Relaxed structures: CdGaAsS

In CdGaAsS, every Ga atom was replaced by Al or In. Each began in the structure of CdGaAsS, and the atoms and the lattice relaxed within its symmetry.

CdGaAsS (R3m), relaxed in LDA (GPAW):
{"group": "R3m", "cell": {"a": 4.002, "c": 19.858}, "sites": [["As", "3a", 0, 0, 0.1291], ["Cd", "3a", 0, 0, 0.0001], ["Ga", "3a", 0, 0, 0.501], ["S", "3a", 0, 0, 0.6182]]}

CdGaAsS (R3m), relaxed in SOGGA11-X (VASP):
{"group": "R3m", "cell": {"a": 4.065, "c": 20.304}, "sites": [["As", "3a", 0, 0, 0.1302], ["Cd", "3a", 0, 0, 0.0008], ["Ga", "3a", 0, 0, 0.5012], ["S", "3a", 0, 0, 0.6163]]}

CdGaAsS (R3m), relaxed in WC (SIESTA):
{"group": "R3m", "cell": {"a": 4.059, "c": 20.15}, "sites": [["As", "3a", 0, 0, 0.1295], ["Cd", "3a", 0, 0, 0.0001], ["Ga", "3a", 0, 0, 0.501], ["S", "3a", 0, 0, 0.6179]]}

CdAlAsS (R3m), relaxed in LDA (GPAW):
{"group": "R3m", "cell": {"a": 4.007, "c": 19.699}, "sites": [["Al", "3a", 0, 0, 0.4987], ["As", "3a", 0, 0, 0.8702], ["Cd", "3a", 0, 0, 0.9997], ["S", "3a", 0, 0, 0.383]]}

CdAlAsS (R3m), relaxed in SOGGA11-X (VASP):
{"group": "R3m", "cell": {"a": 4.072, "c": 20.185}, "sites": [["Al", "3a", 0, 0, 0.5016], ["As", "3a", 0, 0, 0.1306], ["Cd", "3a", 0, 0, 0.0011], ["S", "3a", 0, 0, 0.6152]]}

CdAlAsS (R3m), relaxed in WC (SIESTA):
{"group": "R3m", "cell": {"a": 4.065, "c": 19.998}, "sites": [["Al", "3a", 0, 0, 0.4989], ["As", "3a", 0, 0, 0.8698], ["Cd", "3a", 0, 0, 0.9995], ["S", "3a", 0, 0, 0.3833]]}

CdInAsS (R3m), relaxed in SOGGA11-X (VASP):
{"group": "R3m", "cell": {"a": 4.261, "c": 20.876}, "sites": [["As", "3a", 0, 0, 0.874], ["Cd", "3a", 0, 0, 0.0005], ["In", "3a", 0, 0, 0.4995], ["S", "3a", 0, 0, 0.3776]]}

CdInAsS (R3m), relaxed in WC (SIESTA):
{"group": "R3m", "cell": {"a": 4.247, "c": 20.672}, "sites": [["As", "3a", 0, 0, 0.125], ["Cd", "3a", 0, 0, 0.9983], ["In", "3a", 0, 0, 0.5008], ["S", "3a", 0, 0, 0.6244]]}

CdAlAsS (R3m), held on the lattice of CdGaAsS, relaxed in r2SCAN (VASP):
{"group": "R3m", "cell": {"a": 4.051, "c": 20.225}, "sites": [["Al", "3a", 0, 0, 0.4983], ["As", "3a", 0, 0, 0.8696], ["Cd", "3a", 0, 0, 0.9984], ["S", "3a", 0, 0, 0.3851]]}

CdAlAsS (R3m), held on the lattice of CdGaAsS, relaxed in PBEsol (VASP):
{"group": "R3m", "cell": {"a": 4.037, "c": 20.074}, "sites": [["Al", "3a", 0, 0, 0.4983], ["As", "3a", 0, 0, 0.8701], ["Cd", "3a", 0, 0, 0.9991], ["S", "3a", 0, 0, 0.384]]}

CdAlAsS (R3m), held on the lattice of CdGaAsS, relaxed in LDA (GPAW):
{"group": "R3m", "cell": {"a": 4.002, "c": 19.858}, "sites": [["Al", "3a", 0, 0, 0.5016], ["As", "3a", 0, 0, 0.1295], ["Cd", "3a", 0, 0, 0.0007], ["S", "3a", 0, 0, 0.6167]]}

CdAlAsS (R3m), held on the lattice of CdGaAsS, relaxed in HSE06 (VASP):
{"group": "R3m", "cell": {"a": 4.06, "c": 20.221}, "sites": [["Al", "3a", 0, 0, 0.4982], ["As", "3a", 0, 0, 0.8696], ["Cd", "3a", 0, 0, 0.9988], ["S", "3a", 0, 0, 0.3849]]}

CdAlAsS (R3m), held on the lattice of CdGaAsS, relaxed in SOGGA11-X (VASP):
{"group": "R3m", "cell": {"a": 4.065, "c": 20.303}, "sites": [["Al", "3a", 0, 0, 0.4983], ["As", "3a", 0, 0, 0.8696], ["Cd", "3a", 0, 0, 0.9987], ["S", "3a", 0, 0, 0.385]]}

CdAlAsS (R3m), held on the lattice of CdGaAsS, relaxed in WC (SIESTA):
{"group": "R3m", "cell": {"a": 4.059, "c": 20.151}, "sites": [["Al", "3a", 0, 0, 0.5013], ["As", "3a", 0, 0, 0.13], ["Cd", "3a", 0, 0, 0.0008], ["S", "3a", 0, 0, 0.6164]]}
